Relaxed structures: P63/mmc Sr(0001) on R-3 Zn2SiO4(21-31)

8 cells of Sr(0001) on 1 of Zn2SiO4(21-31), with [11-20] along [1-10-1]; the film is strained by +2.5% and −2.3% in the plane and −0.1% along its normal. The learned potential PET-MAD placed the film on the substrate, for up to three pairs of terminations. DFT then relaxed up to 6 Å on each side of the interface, with the rest of the substrate held and the rest of the film rigid, and the same atoms of each slab alone.

The strained slab of P63/mmc Sr(0001) alone (Sr32), relaxed in r2SCAN+rVV10:
32
Lattice="8.6096 0 0 0.6978 14.738 0 0 0 24" pbc="T T F"
Sr 1.138 3.678 6.82
Sr 5.442 3.682 6.821
Sr 3.464 7.365 6.816
Sr 7.765 7.36 6.818
Sr 1.49 11.043 6.831
Sr 5.788 11.044 6.816
Sr 3.813 14.728 6.817
Sr 8.123 14.73 6.807
Sr 0.93 1.187 10.254
Sr 5.233 1.193 10.254
Sr 3.261 4.878 10.253
Sr 7.565 4.872 10.258
Sr 1.276 8.559 10.262
Sr 5.583 8.561 10.257
Sr 3.602 12.246 10.259
Sr 7.907 12.249 10.254
Sr 2.977 2.345 13.753
Sr 7.282 2.345 13.753
Sr 1 6.029 13.753
Sr 5.304 6.029 13.753
Sr 3.326 9.714 13.753
Sr 7.631 9.714 13.753
Sr 1.348 13.398 13.753
Sr 5.653 13.398 13.753
Sr 0.875 1.152 17.193
Sr 5.18 1.152 17.193
Sr 3.202 4.837 17.193
Sr 7.507 4.837 17.193
Sr 1.224 8.521 17.193
Sr 5.529 8.521 17.193
Sr 3.551 12.206 17.193
Sr 7.856 12.206 17.193
